Relaxed structures from a DFT study of a Mo vacancy near the interface of h-BN on monolayer MoS2

They can include metastable forms and reference structures, such as a clean host or a free molecule. Learned potentials proposed many of the starting structures, and made any amorphous part.

A periodic cell (B126Mo25N126S52, charge +1, net moment 1 μB), relaxed in r2SCAN+rVV10:
329
Lattice="11.4384 0 0 0 19.8119 0 0 0 16.3476" pbc="T T T"
S 9.922 0.693 1.52
S 6.832 1.464 1.526
S 3.76 2.251 1.532
S 0.678 2.966 1.536
S 9.004 3.693 1.521
S 5.936 4.515 1.528
S 11.196 5.937 1.533
S 8.164 6.792 1.497
S 5.109 7.577 1.539
S 2.097 8.373 1.547
S 7.297 9.879 1.478
S 4.261 10.655 1.512
S 1.171 11.404 1.505
S 9.51 12.181 1.481
S 6.447 12.921 1.519
S 3.356 13.686 1.513
S 0.272 14.448 1.519
S 8.628 15.213 1.511
S 5.546 15.963 1.517
S 2.461 16.721 1.519
S 10.818 17.482 1.518
S 7.734 18.243 1.52
S 4.65 19.007 1.523
S 1.57 19.755 1.522
S 2.84 5.323 1.577
S 10.597 8.905 1.948
Mo 8.164 0.199 3.082
Mo 5.079 0.968 3.086
Mo 2.01 1.708 3.083
Mo 10.349 2.452 3.086
Mo 7.252 3.235 3.087
Mo 4.185 4.028 3.098
Mo 1.073 4.73 3.124
Mo 9.483 5.464 3.053
Mo 6.425 6.285 3.079
Mo 3.355 7.128 3.115
Mo 8.493 8.574 3.053
Mo 5.564 9.377 3.075
Mo 2.525 10.135 3.076
Mo 10.843 11.02 3.059
Mo 7.781 11.628 3.062
Mo 4.685 12.424 3.071
Mo 1.602 13.174 3.075
Mo 9.943 13.943 3.07
Mo 6.878 14.7 3.072
Mo 3.789 15.453 3.075
Mo 0.702 16.218 3.076
Mo 9.06 16.978 3.077
Mo 5.976 17.736 3.079
Mo 2.894 18.492 3.079
Mo 11.249 19.249 3.08
S 10.675 8.821 4.033
S 9.921 0.689 4.645
S 6.835 1.462 4.644
S 3.758 2.24 4.646
S 0.674 2.933 4.648
S 9.02 3.72 4.638
S 5.949 4.524 4.649
S 8.193 6.8 4.626
S 5.141 7.589 4.636
S 7.32 9.878 4.643
S 4.266 10.66 4.637
S 1.164 11.393 4.635
S 9.511 12.167 4.643
S 6.453 12.914 4.617
S 3.357 13.681 4.634
S 0.268 14.444 4.628
S 8.628 15.206 4.635
S 5.548 15.956 4.633
S 2.461 16.716 4.635
S 10.817 17.477 4.637
S 7.734 18.237 4.638
S 4.65 19 4.64
S 1.57 19.749 4.641
S 2.857 5.314 4.653
S 11.212 5.911 4.652
S 2.149 8.402 4.668
B 0.057 1.261 7.938
N 1.419 1.732 7.948
B 9.043 1.732 7.949
N 10.405 2.205 7.931
B 4.14 9.279 7.945
N 5.503 9.751 7.924
N 3.051 10.223 7.946
B 5.775 11.167 7.925
B 3.324 11.639 7.938
N 7.137 11.638 7.927
N 4.686 12.111 7.924
N 2.235 12.582 7.942
B 9.86 12.583 7.947
B 7.409 13.055 7.946
N 11.222 13.053 7.939
N 8.771 13.526 7.943
B 0.057 14.47 7.947
N 10.405 15.413 7.945
N 11.222 19.657 7.936
B 4.958 0.316 8.028
N 8.77 0.317 7.959
B 2.508 0.788 7.984
N 6.319 0.789 8.009
N 3.869 1.26 7.998
B 6.592 2.203 7.977
B 4.141 2.675 7.975
N 7.954 2.676 7.956
B 1.69 3.148 7.962
N 5.503 3.147 7.965
N 3.052 3.62 7.963
B 10.678 3.62 7.963
N 0.601 4.092 7.974
B 8.227 4.091 7.971
B 5.775 4.562 7.963
N 9.589 4.564 7.984
B 3.323 5.035 7.974
N 7.138 5.035 7.97
B 0.873 5.507 8.006
N 4.686 5.506 7.959
N 2.234 5.979 8
B 9.862 5.978 8.01
B 7.41 6.449 7.983
N 11.222 6.45 8.03
B 4.958 6.921 7.962
N 8.772 6.921 8.004
B 2.506 7.393 7.996
N 6.321 7.393 7.96
B 0.058 7.863 8.006
N 3.869 7.865 7.966
N 1.417 8.337 8.012
B 9.043 8.335 7.98
B 6.592 8.807 7.953
N 10.405 8.808 7.956
N 7.955 9.279 7.962
B 1.69 9.75 7.978
B 10.678 10.224 7.965
N 0.6 10.695 7.969
B 8.226 10.695 7.951
N 9.588 11.166 7.954
B 0.873 12.11 7.953
B 4.958 13.527 7.96
B 2.508 13.998 7.964
N 6.32 13.999 7.965
N 3.87 14.47 7.985
N 1.419 14.941 7.962
B 9.043 14.943 7.959
B 6.592 15.414 8.005
B 4.142 15.885 8.027
N 7.953 15.885 7.991
B 1.692 16.357 7.989
N 5.503 16.356 8.046
N 3.053 16.827 8.03
B 10.678 16.828 7.957
N 0.602 17.299 7.966
B 8.225 17.3 7.999
N 9.587 17.771 7.963
B 3.325 18.242 8.037
N 7.136 18.243 8.032
B 0.874 18.714 7.968
N 2.236 19.185 7.999
B 9.86 19.186 7.953
B 7.408 19.657 8.004
B 5.775 17.771 8.054
N 4.686 18.714 8.059
N 8.225 10.697 11.248
N 5.774 11.169 11.248
B 9.587 11.169 11.248
N 3.323 11.64 11.249
B 7.136 11.641 11.247
N 0.872 12.112 11.248
B 4.684 12.112 11.248
B 2.233 12.584 11.248
N 9.859 12.584 11.246
N 7.408 13.055 11.245
B 11.221 13.056 11.247
N 4.957 13.527 11.246
B 8.77 13.527 11.246
N 2.506 13.999 11.247
B 6.319 13.999 11.246
N 0.055 14.47 11.247
B 3.867 14.471 11.247
B 1.416 14.943 11.248
N 9.042 14.942 11.246
N 6.591 15.414 11.247
B 10.404 15.414 11.247
N 4.14 15.886 11.249
B 7.952 15.886 11.248
N 1.688 16.357 11.25
B 5.501 16.358 11.249
N 10.676 16.829 11.25
N 4.957 0.32 11.257
B 8.769 0.319 11.256
N 2.505 0.791 11.259
B 6.318 0.791 11.257
N 0.054 1.263 11.259
B 3.867 1.263 11.259
B 1.416 1.734 11.26
N 9.042 1.734 11.259
N 6.591 2.206 11.259
B 10.404 2.206 11.26
N 4.14 2.678 11.261
B 7.952 2.678 11.259
N 1.689 3.15 11.262
B 5.501 3.149 11.261
B 3.05 3.621 11.263
N 10.676 3.621 11.261
B 0.599 4.093 11.262
N 8.225 4.093 11.26
N 5.774 4.565 11.261
B 9.587 4.564 11.26
N 3.323 5.036 11.263
B 7.135 5.036 11.26
N 0.872 5.508 11.263
B 4.684 5.508 11.261
B 2.233 5.98 11.262
N 9.859 5.98 11.26
N 7.408 6.452 11.258
B 11.221 6.451 11.26
N 4.957 6.923 11.259
B 8.77 6.923 11.257
N 2.506 7.395 11.261
B 6.318 7.395 11.256
N 0.055 7.867 11.258
B 3.867 7.867 11.258
B 1.417 8.338 11.258
N 9.042 8.338 11.254
N 6.591 8.81 11.253
B 10.404 8.81 11.254
N 4.14 9.282 11.254
B 7.953 9.282 11.251
N 1.689 9.754 11.254
B 5.501 9.754 11.251
B 3.05 10.225 11.252
N 10.676 10.225 11.251
B 0.6 10.697 11.251
B 3.05 16.829 11.251
B 0.599 17.301 11.251
N 8.225 17.301 11.251
N 5.774 17.773 11.252
B 9.586 17.773 11.252
N 3.322 18.244 11.253
B 7.135 18.244 11.252
N 0.871 18.716 11.254
B 4.684 18.716 11.254
B 2.233 19.188 11.255
N 9.859 19.188 11.255
N 7.408 19.66 11.255
B 11.22 19.659 11.256
B 5.772 17.774 14.45
N 4.683 18.717 14.45
B 4.955 0.319 14.487
B 2.505 0.791 14.535
N 6.316 0.791 14.506
N 3.866 1.262 14.523
B 6.589 2.206 14.541
B 8.224 4.093 14.549
N 9.586 4.566 14.539
N 7.135 5.037 14.549
B 0.87 5.509 14.523
N 2.231 5.981 14.534
B 9.859 5.98 14.508
B 7.407 6.451 14.53
N 11.219 6.453 14.496
N 8.769 6.924 14.504
B 2.503 7.396 14.531
B 0.055 7.865 14.514
N 1.414 8.339 14.512
B 9.039 8.337 14.523
B 6.589 8.81 14.549
N 7.951 9.282 14.534
B 1.687 9.753 14.531
B 10.675 10.227 14.534
N 0.597 10.697 14.531
B 8.223 10.698 14.54
N 9.584 11.169 14.537
B 0.87 12.113 14.542
B 9.857 12.586 14.541
B 7.405 13.058 14.542
B 4.955 13.53 14.532
N 8.767 13.529 14.544
B 2.505 14.001 14.53
N 6.317 14.001 14.524
B 0.053 14.473 14.546
N 3.866 14.473 14.509
N 1.415 14.944 14.532
B 9.039 14.945 14.532
B 6.589 15.417 14.488
N 10.402 15.415 14.549
B 4.139 15.888 14.47
N 7.95 15.888 14.503
B 1.688 16.359 14.51
N 5.5 16.359 14.452
N 3.049 16.83 14.47
B 10.674 16.831 14.543
N 0.598 17.302 14.536
B 8.222 17.303 14.502
N 9.584 17.774 14.54
B 3.322 18.245 14.471
N 7.133 18.246 14.474
B 0.871 18.717 14.54
N 2.233 19.188 14.513
B 7.405 19.66 14.507
N 8.767 0.32 14.553
B 0.053 1.263 14.58
N 1.415 1.734 14.575
B 9.04 1.735 14.568
N 10.402 2.207 14.588
B 4.138 2.677 14.55
N 7.95 2.678 14.561
N 5.5 3.15 14.558
B 1.687 3.15 14.565
N 3.049 3.622 14.567
B 10.675 3.623 14.559
N 0.598 4.095 14.552
B 5.772 4.565 14.56
B 3.32 5.037 14.557
N 4.683 5.509 14.568
B 4.954 6.924 14.558
N 6.318 7.395 14.552
N 3.865 7.867 14.554
N 10.402 8.81 14.553
B 4.137 9.282 14.563
N 5.5 9.754 14.575
N 3.047 10.226 14.56
B 5.771 11.17 14.568
B 3.321 11.642 14.56
N 7.134 11.641 14.561
N 4.683 12.114 14.57
N 2.231 12.585 14.552
N 11.219 13.056 14.552
B 9.857 19.189 14.556
N 11.219 19.66 14.576

A periodic cell (B126Mo25N126S52, charge +1, net moment 1 μB), relaxed in r2SCAN+rVV10:
329
Lattice="11.4384 0 0 0 19.8119 0 0 0 16.3476" pbc="T T T"
S 1.671 0.372 1.525
S 10.026 1.125 1.525
S 6.944 1.895 1.526
S 3.867 2.664 1.523
S 0.78 3.403 1.526
S 9.141 4.167 1.533
S 6.066 4.949 1.523
S 2.972 5.728 1.517
S 8.31 7.24 1.547
S 5.249 7.992 1.514
S 2.256 8.782 1.454
S 7.412 10.291 1.524
S 4.351 11.059 1.513
S 1.232 11.769 1.519
S 9.585 12.582 1.525
S 6.521 13.341 1.518
S 3.426 14.089 1.517
S 0.355 14.847 1.521
S 8.718 15.621 1.524
S 5.632 16.381 1.524
S 2.55 17.14 1.522
S 10.914 17.898 1.525
S 7.833 18.663 1.525
S 4.75 19.428 1.524
S 11.347 6.499 1.598
S 10.489 9.508 1.581
Mo 3.457 7.531 3.047
Mo 8.268 0.625 3.084
Mo 5.185 1.393 3.082
Mo 2.114 2.148 3.083
Mo 10.463 2.898 3.086
Mo 7.373 3.671 3.085
Mo 4.298 4.451 3.075
Mo 1.199 5.191 3.074
Mo 9.599 5.928 3.104
Mo 6.537 6.719 3.086
Mo 8.717 9.04 3.111
Mo 5.653 9.777 3.071
Mo 2.595 10.5 3.058
Mo 10.88 11.277 3.068
Mo 7.832 12.071 3.081
Mo 4.763 12.835 3.073
Mo 1.67 13.563 3.073
Mo 10.038 14.353 3.083
Mo 6.957 15.113 3.08
Mo 3.869 15.867 3.078
Mo 0.795 16.626 3.08
Mo 9.154 17.395 3.082
Mo 6.071 18.157 3.081
Mo 2.991 18.916 3.081
Mo 11.35 19.674 3.083
S 1.672 0.37 4.639
S 10.027 1.122 4.644
S 6.941 1.892 4.641
S 3.868 2.67 4.637
S 0.785 3.408 4.64
S 9.132 4.15 4.649
S 6.055 4.947 4.641
S 2.97 5.743 4.612
S 11.334 6.456 4.625
S 5.214 7.999 4.625
S 2.166 8.771 4.602
S 10.425 9.534 4.649
S 7.378 10.305 4.646
S 4.334 11.053 4.619
S 1.232 11.76 4.611
S 9.59 12.574 4.636
S 6.514 13.34 4.638
S 3.424 14.084 4.632
S 0.361 14.842 4.636
S 8.716 15.62 4.639
S 5.63 16.379 4.636
S 2.552 17.138 4.637
S 10.915 17.896 4.639
S 7.831 18.662 4.64
S 4.75 19.427 4.638
S 8.287 7.234 4.654
N 8.743 0.19 7.946
N 4.658 5.379 7.949
B 4.93 6.793 7.939
N 6.293 7.265 7.939
N 3.84 7.737 7.928
B 6.565 8.68 7.934
B 4.112 9.152 7.921
N 7.927 9.152 7.949
B 1.662 9.623 7.95
N 5.475 9.624 7.912
N 3.024 10.096 7.928
N 0.573 10.567 7.946
B 8.198 10.568 7.949
B 5.748 11.04 7.945
N 9.56 11.039 7.945
B 0.846 11.982 7.947
B 9.832 12.455 7.948
N 11.195 12.926 7.939
B 10.65 16.7 7.948
N 0.574 17.171 7.949
N 9.559 17.643 7.943
B 0.846 18.586 7.946
B 9.832 19.058 7.938
N 11.195 19.53 7.928
B 4.93 0.188 7.975
B 2.479 0.661 7.959
N 6.292 0.661 7.962
B 0.028 1.134 7.958
N 3.841 1.133 7.955
N 1.39 1.606 7.962
B 9.016 1.605 7.968
B 6.565 2.076 7.961
N 10.378 2.078 7.98
B 4.113 2.548 7.957
N 7.927 2.549 7.975
B 1.662 3.021 7.989
N 5.475 3.02 7.95
N 3.023 3.492 7.971
B 10.65 3.492 8.019
N 0.573 3.964 8.023
B 8.199 3.963 8.003
B 5.748 4.435 7.961
N 9.561 4.435 8.034
B 3.295 4.907 7.974
N 7.11 4.907 7.983
B 0.846 5.378 8.025
B 9.832 5.85 8.037
N 2.206 5.851 7.995
B 7.382 6.321 7.984
N 11.194 6.322 8.034
N 8.743 6.793 8.016
B 2.478 7.266 7.969
B 0.028 7.738 8.007
N 1.389 8.209 7.978
B 9.016 8.208 7.991
N 10.377 8.68 7.994
B 10.65 10.095 7.96
B 3.297 11.512 7.952
N 7.109 11.512 7.953
N 4.659 11.984 7.967
N 2.208 12.455 7.96
B 7.381 12.928 7.985
B 4.931 13.399 8.017
N 8.743 13.399 7.967
B 2.481 13.87 7.996
N 6.292 13.87 8.027
B 0.029 14.342 7.956
N 3.842 14.341 8.036
N 1.391 14.813 7.981
B 9.015 14.814 7.977
B 6.564 15.286 8.039
N 10.377 15.285 7.951
B 4.114 15.756 8.049
N 7.925 15.757 8.008
B 1.663 16.228 7.988
N 3.025 16.699 8.024
B 8.197 17.172 7.986
B 5.747 17.642 8.028
B 3.297 18.114 8.002
N 7.108 18.114 7.997
N 4.658 18.586 8.009
N 2.208 19.057 7.961
B 7.381 19.529 7.969
N 5.475 16.228 8.059
B 3.84 7.738 11.249
N 4.113 9.153 11.248
N 1.662 9.625 11.249
B 5.474 9.624 11.249
B 3.023 10.096 11.248
N 5.747 11.039 11.249
N 3.295 11.511 11.247
N 0.844 11.983 11.249
B 4.657 11.983 11.248
B 2.206 12.455 11.248
N 4.93 13.398 11.25
N 2.478 13.87 11.249
N 4.93 0.19 11.255
B 8.742 0.19 11.257
N 2.479 0.662 11.256
B 6.291 0.662 11.256
N 0.028 1.133 11.257
B 3.84 1.133 11.255
B 1.389 1.605 11.256
N 9.015 1.605 11.257
N 6.564 2.077 11.256
B 10.377 2.077 11.257
N 4.113 2.549 11.255
B 7.925 2.549 11.257
N 1.662 3.02 11.256
B 5.474 3.02 11.255
B 3.023 3.492 11.255
N 10.649 3.492 11.258
B 0.572 3.964 11.256
N 8.198 3.964 11.257
N 5.747 4.436 11.255
B 9.559 4.435 11.258
N 3.296 4.907 11.253
B 7.108 4.907 11.256
N 0.845 5.379 11.255
B 4.657 5.379 11.253
B 2.206 5.851 11.253
N 9.832 5.851 11.257
N 7.38 6.322 11.255
B 11.194 6.323 11.255
N 4.93 6.794 11.251
B 8.742 6.794 11.256
N 2.479 7.266 11.25
B 6.291 7.266 11.253
N 0.028 7.738 11.254
B 1.389 8.21 11.251
N 9.015 8.209 11.255
N 6.564 8.681 11.252
B 10.377 8.681 11.254
B 7.926 9.153 11.253
N 10.649 10.096 11.252
B 0.572 10.568 11.25
N 8.198 10.568 11.253
B 9.56 11.04 11.253
B 7.109 11.511 11.251
N 9.832 12.454 11.253
N 7.381 12.926 11.252
B 11.194 12.927 11.251
B 8.742 13.398 11.253
B 6.291 13.87 11.251
N 0.027 14.341 11.252
B 3.84 14.342 11.25
B 1.389 14.813 11.251
N 9.015 14.813 11.254
N 6.564 15.285 11.253
B 10.376 15.285 11.253
N 4.112 15.757 11.252
B 7.925 15.757 11.254
N 1.661 16.228 11.253
B 5.474 16.228 11.253
B 3.023 16.7 11.253
N 10.649 16.7 11.254
B 0.572 17.172 11.254
N 8.198 17.172 11.255
N 5.747 17.644 11.254
B 9.559 17.643 11.255
N 3.295 18.115 11.254
B 7.108 18.115 11.255
N 0.844 18.587 11.255
B 4.657 18.587 11.255
B 2.206 19.058 11.255
N 9.832 19.059 11.256
N 7.381 19.531 11.256
B 11.194 19.53 11.256
N 5.474 16.229 14.447
B 4.929 0.189 14.536
B 9.015 1.606 14.547
N 10.377 2.079 14.536
N 7.926 2.55 14.54
B 1.661 3.022 14.522
N 3.022 3.494 14.537
B 10.649 3.493 14.498
N 0.572 3.965 14.491
B 8.198 3.964 14.513
B 5.747 4.436 14.547
N 9.56 4.436 14.485
B 3.294 4.908 14.529
N 7.109 4.908 14.529
B 0.844 5.38 14.487
N 2.205 5.852 14.505
B 9.831 5.851 14.484
B 7.381 6.322 14.527
N 11.193 6.323 14.483
N 8.742 6.794 14.504
B 2.477 7.267 14.525
B 0.027 7.739 14.503
N 1.388 8.21 14.516
B 9.015 8.209 14.526
N 10.376 8.681 14.522
B 1.661 9.625 14.541
B 3.296 11.513 14.534
N 4.658 11.985 14.524
N 2.207 12.456 14.531
B 7.38 12.929 14.52
B 4.93 13.4 14.48
N 8.742 13.4 14.541
B 2.48 13.871 14.501
N 6.291 13.871 14.476
B 0.028 14.343 14.548
N 3.841 14.342 14.462
N 1.39 14.814 14.521
B 9.014 14.815 14.531
B 6.563 15.287 14.467
B 4.113 15.757 14.455
N 7.924 15.758 14.501
B 1.663 16.229 14.518
N 3.024 16.7 14.482
B 8.196 17.172 14.525
B 5.746 17.643 14.481
B 3.296 18.115 14.507
N 7.107 18.115 14.514
N 4.657 18.587 14.501
N 2.207 19.058 14.549
B 7.38 19.53 14.544
N 8.742 0.191 14.569
B 2.478 0.662 14.552
N 6.291 0.662 14.551
B 0.027 1.135 14.556
N 3.84 1.134 14.555
N 1.389 1.607 14.55
B 6.564 2.077 14.552
B 4.112 2.549 14.553
N 5.474 3.021 14.56
N 4.657 5.38 14.554
B 4.929 6.795 14.559
N 6.292 7.266 14.563
N 3.839 7.738 14.563
B 6.564 8.681 14.568
B 4.111 9.154 14.568
N 7.926 9.153 14.561
N 5.474 9.626 14.583
N 3.023 10.098 14.554
B 10.649 10.096 14.551
N 0.572 10.568 14.553
B 8.197 10.569 14.562
B 5.746 11.041 14.551
N 9.559 11.04 14.569
N 7.108 11.513 14.553
B 0.845 11.983 14.55
B 9.831 12.456 14.56
N 11.194 12.927 14.564
N 10.376 15.286 14.556
B 10.649 16.701 14.562
N 0.573 17.172 14.56
N 9.558 17.644 14.568
B 0.845 18.587 14.565
B 9.831 19.059 14.575
N 11.194 19.531 14.585

A periodic cell (B126Mo25N126S52, charge +1, net moment 1 μB), relaxed in r2SCAN+rVV10:
329
Lattice="11.4384 0 0 0 19.8119 0 0 0 16.3476" pbc="T T T"
S 1.28 0.586 1.52
S 9.634 1.339 1.517
S 6.548 2.107 1.52
S 3.474 2.886 1.524
S 0.389 3.629 1.523
S 8.736 4.365 1.514
S 5.663 5.162 1.52
S 10.932 6.673 1.535
S 7.894 7.448 1.505
S 4.823 8.214 1.536
S 10.038 9.743 1.509
S 6.991 10.518 1.512
S 3.948 11.273 1.538
S 0.844 11.979 1.543
S 9.201 12.787 1.52
S 6.125 13.557 1.52
S 3.036 14.302 1.526
S 11.412 15.058 1.522
S 8.327 15.836 1.52
S 5.237 16.596 1.523
S 2.162 17.353 1.522
S 10.526 18.112 1.521
S 7.439 18.878 1.52
S 4.356 19.642 1.522
S 2.573 5.964 1.552
S 1.776 8.994 1.555
Mo 8.325 9.251 3.05
Mo 10.959 0.078 3.077
Mo 7.875 0.841 3.077
Mo 4.791 1.608 3.079
Mo 1.72 2.364 3.077
Mo 10.068 3.114 3.075
Mo 6.978 3.886 3.077
Mo 3.904 4.669 3.086
Mo 0.801 5.413 3.09
Mo 9.205 6.144 3.055
Mo 6.146 6.934 3.074
Mo 3.064 7.751 3.116
Mo 5.265 9.994 3.087
Mo 2.207 10.719 3.096
Mo 10.494 11.49 3.085
Mo 7.444 12.284 3.077
Mo 4.374 13.053 3.086
Mo 1.282 13.779 3.084
Mo 9.65 14.566 3.075
Mo 6.567 15.329 3.079
Mo 3.478 16.084 3.081
Mo 0.407 16.841 3.079
Mo 8.764 17.61 3.077
Mo 5.678 18.373 3.079
Mo 2.598 19.131 3.079
S 1.278 0.586 4.635
S 9.633 1.341 4.635
S 6.551 2.108 4.635
S 3.473 2.879 4.638
S 0.385 3.619 4.634
S 8.746 4.383 4.628
S 5.674 5.165 4.638
S 2.577 5.947 4.645
S 10.947 6.704 4.575
S 7.917 7.453 4.614
S 4.86 8.21 4.644
S 10.107 9.71 4.566
S 7.024 10.505 4.635
S 3.962 11.277 4.644
S 0.842 11.983 4.636
S 9.2 12.79 4.632
S 6.132 13.557 4.641
S 3.036 14.306 4.641
S 11.407 15.061 4.637
S 8.329 15.836 4.635
S 5.239 16.597 4.636
S 2.16 17.355 4.637
S 10.525 18.113 4.634
S 7.44 18.879 4.635
S 4.357 19.641 4.636
S 1.863 9.004 4.704
N 8.038 2.487 7.947
N 7.221 4.845 7.943
B 7.494 6.26 7.935
N 8.856 6.732 7.939
N 6.403 7.204 7.923
B 9.129 8.147 7.934
B 6.676 8.62 7.923
N 8.038 9.091 7.913
N 5.587 9.563 7.933
B 10.762 10.034 7.944
N 0.685 10.506 7.949
B 8.31 10.507 7.941
N 9.672 10.979 7.938
B 1.775 16.167 7.947
N 0.684 17.11 7.932
B 0.957 18.525 7.931
N 2.319 18.997 7.928
N 11.306 19.469 7.936
B 5.042 0.128 7.959
N 8.855 0.128 7.954
B 2.591 0.601 7.957
N 6.404 0.6 7.952
B 0.141 1.072 7.965
N 3.953 1.073 7.96
N 1.502 1.545 7.98
B 9.128 1.543 7.957
B 6.676 2.015 7.951
N 10.49 2.016 7.973
B 4.224 2.488 7.985
B 1.774 2.959 8.021
N 5.586 2.959 7.963
N 3.136 3.431 8.025
B 10.763 3.43 8.002
N 0.685 3.902 8.036
B 8.311 3.902 7.957
B 5.858 4.374 7.967
N 9.673 4.373 7.98
B 3.407 4.846 8.03
B 0.958 5.317 8.04
N 4.769 5.318 7.991
N 2.318 5.789 8.049
B 9.945 5.788 7.978
N 11.307 6.26 8.008
B 5.041 6.732 7.966
B 2.59 7.204 8.017
B 0.14 7.676 7.992
N 3.952 7.676 7.978
N 1.501 8.147 8.006
N 10.489 8.618 7.953
B 4.224 9.091 7.96
B 1.774 9.562 7.972
N 3.136 10.035 7.967
B 5.86 10.979 7.966
B 3.409 11.449 7.968
N 7.222 11.451 7.971
B 0.957 11.921 7.95
N 4.771 11.922 7.983
N 2.319 12.393 7.953
B 9.944 12.394 7.97
B 7.494 12.866 8.018
N 11.306 12.865 7.955
B 5.043 13.337 8.016
N 8.855 13.337 8.013
B 2.592 13.809 7.968
N 6.405 13.808 8.047
B 0.14 14.281 7.966
N 3.954 14.28 8
N 1.502 14.751 7.952
B 9.127 14.752 8.025
N 10.488 15.223 7.989
B 4.226 15.695 8.002
N 5.587 16.166 8.035
N 3.137 16.637 7.957
B 10.761 16.638 7.97
B 8.31 17.11 8.018
B 5.859 17.581 8.006
N 9.671 17.581 7.98
B 3.409 18.053 7.951
N 7.221 18.053 8.005
N 4.771 18.524 7.967
B 9.944 18.996 7.957
B 7.493 19.467 7.97
B 6.677 15.223 8.054
N 8.038 15.695 8.051
N 5.042 0.126 11.252
B 8.854 0.126 11.251
N 2.591 0.598 11.252
B 6.404 0.598 11.251
N 0.14 1.07 11.251
B 3.952 1.07 11.252
B 1.501 1.541 11.252
N 9.127 1.542 11.25
N 6.676 2.013 11.251
B 10.489 2.013 11.251
N 4.225 2.485 11.252
B 8.037 2.485 11.25
N 1.774 2.957 11.252
B 5.586 2.957 11.252
B 3.135 3.428 11.253
N 10.761 3.428 11.251
B 0.684 3.9 11.252
N 8.31 3.9 11.25
N 5.859 4.372 11.252
B 9.671 4.372 11.251
N 3.408 4.843 11.255
B 7.22 4.843 11.251
N 0.957 5.315 11.254
B 4.769 5.315 11.254
B 2.318 5.787 11.255
N 9.944 5.787 11.252
N 7.493 6.259 11.252
B 11.306 6.259 11.254
N 5.042 6.731 11.255
B 8.855 6.73 11.252
N 2.591 7.202 11.258
B 6.403 7.202 11.254
N 0.14 7.674 11.255
B 3.952 7.674 11.258
B 1.501 8.146 11.257
N 9.127 8.146 11.252
N 6.676 8.617 11.254
B 10.489 8.617 11.254
N 4.225 9.089 11.259
B 8.038 9.089 11.253
N 1.774 9.561 11.259
B 5.586 9.561 11.256
B 3.135 10.033 11.259
N 10.761 10.032 11.254
B 0.684 10.504 11.257
N 8.31 10.504 11.253
N 5.859 10.976 11.256
B 9.672 10.976 11.253
N 3.408 11.448 11.259
B 7.221 11.448 11.254
N 0.957 11.919 11.257
B 4.769 11.919 11.257
B 2.318 12.391 11.258
N 9.944 12.391 11.253
N 7.493 12.862 11.254
B 11.306 12.863 11.255
N 5.042 13.334 11.256
B 8.855 13.334 11.253
N 2.59 13.806 11.257
B 6.403 13.806 11.254
N 0.14 14.278 11.255
B 3.952 14.278 11.256
B 1.501 14.75 11.255
N 9.127 14.749 11.253
N 6.676 15.221 11.253
B 10.489 15.221 11.253
N 4.224 15.693 11.255
B 8.037 15.693 11.252
N 1.773 16.165 11.254
B 5.586 16.165 11.253
B 3.135 16.636 11.254
N 10.761 16.636 11.252
B 0.684 17.108 11.253
N 8.31 17.108 11.252
N 5.859 17.58 11.252
B 9.671 17.58 11.252
N 3.408 18.052 11.253
B 7.221 18.052 11.252
N 0.957 18.523 11.252
B 4.769 18.523 11.252
B 2.318 18.995 11.252
N 9.944 18.995 11.251
N 7.493 19.467 11.251
B 11.306 19.467 11.251
B 5.04 0.125 14.545
N 8.853 0.125 14.547
B 2.59 0.597 14.547
B 0.139 1.069 14.537
N 3.951 1.069 14.544
N 1.501 1.541 14.524
B 9.126 1.54 14.543
B 6.674 2.012 14.55
N 10.488 2.012 14.527
B 4.223 2.484 14.519
B 1.773 2.956 14.484
N 5.585 2.956 14.539
N 3.134 3.428 14.482
B 10.761 3.427 14.499
N 0.684 3.899 14.469
B 8.309 3.898 14.541
B 5.857 4.371 14.536
N 9.671 4.37 14.518
B 3.406 4.842 14.482
B 0.956 5.313 14.47
N 4.767 5.314 14.517
N 2.317 5.786 14.47
B 9.943 5.785 14.52
N 11.305 6.257 14.497
B 5.039 6.729 14.543
B 2.588 7.2 14.505
B 0.139 7.672 14.518
N 3.95 7.672 14.541
N 1.5 8.143 14.52
N 10.488 8.615 14.549
B 5.858 10.976 14.547
N 7.22 11.447 14.532
N 4.769 11.919 14.537
B 9.942 12.391 14.532
B 7.492 12.863 14.487
B 5.042 13.334 14.498
N 8.853 13.334 14.489
B 2.591 13.805 14.547
N 6.403 13.805 14.461
B 0.138 14.278 14.544
N 3.952 14.276 14.513
B 9.125 14.749 14.48
B 6.675 15.22 14.453
N 10.486 15.22 14.517
B 4.225 15.691 14.507
N 8.036 15.692 14.453
N 5.586 16.163 14.472
B 10.759 16.635 14.536
B 8.308 17.106 14.486
B 5.858 17.577 14.498
N 9.669 17.578 14.523
N 7.219 18.049 14.498
N 4.769 18.521 14.538
B 9.942 18.993 14.545
B 7.491 19.464 14.532
N 6.402 0.596 14.55
N 8.037 2.483 14.552
N 7.219 4.842 14.557
B 7.492 6.257 14.563
N 8.854 6.728 14.556
N 6.401 7.2 14.58
B 9.127 8.144 14.562
B 6.674 8.616 14.582
B 4.223 9.087 14.562
N 8.037 9.088 14.585
B 1.772 9.558 14.554
N 5.585 9.56 14.58
N 3.134 10.031 14.566
B 10.76 10.03 14.559
N 0.683 10.502 14.567
B 8.309 10.504 14.557
N 9.67 10.976 14.558
B 3.407 11.446 14.558
B 0.955 11.918 14.566
N 2.317 12.39 14.568
N 11.304 12.862 14.555
N 1.5 14.748 14.56
B 1.773 16.163 14.561
N 3.135 16.634 14.55
N 0.682 17.107 14.573
B 3.407 18.05 14.555
B 0.955 18.522 14.573
N 2.318 18.994 14.577
N 11.304 19.466 14.567
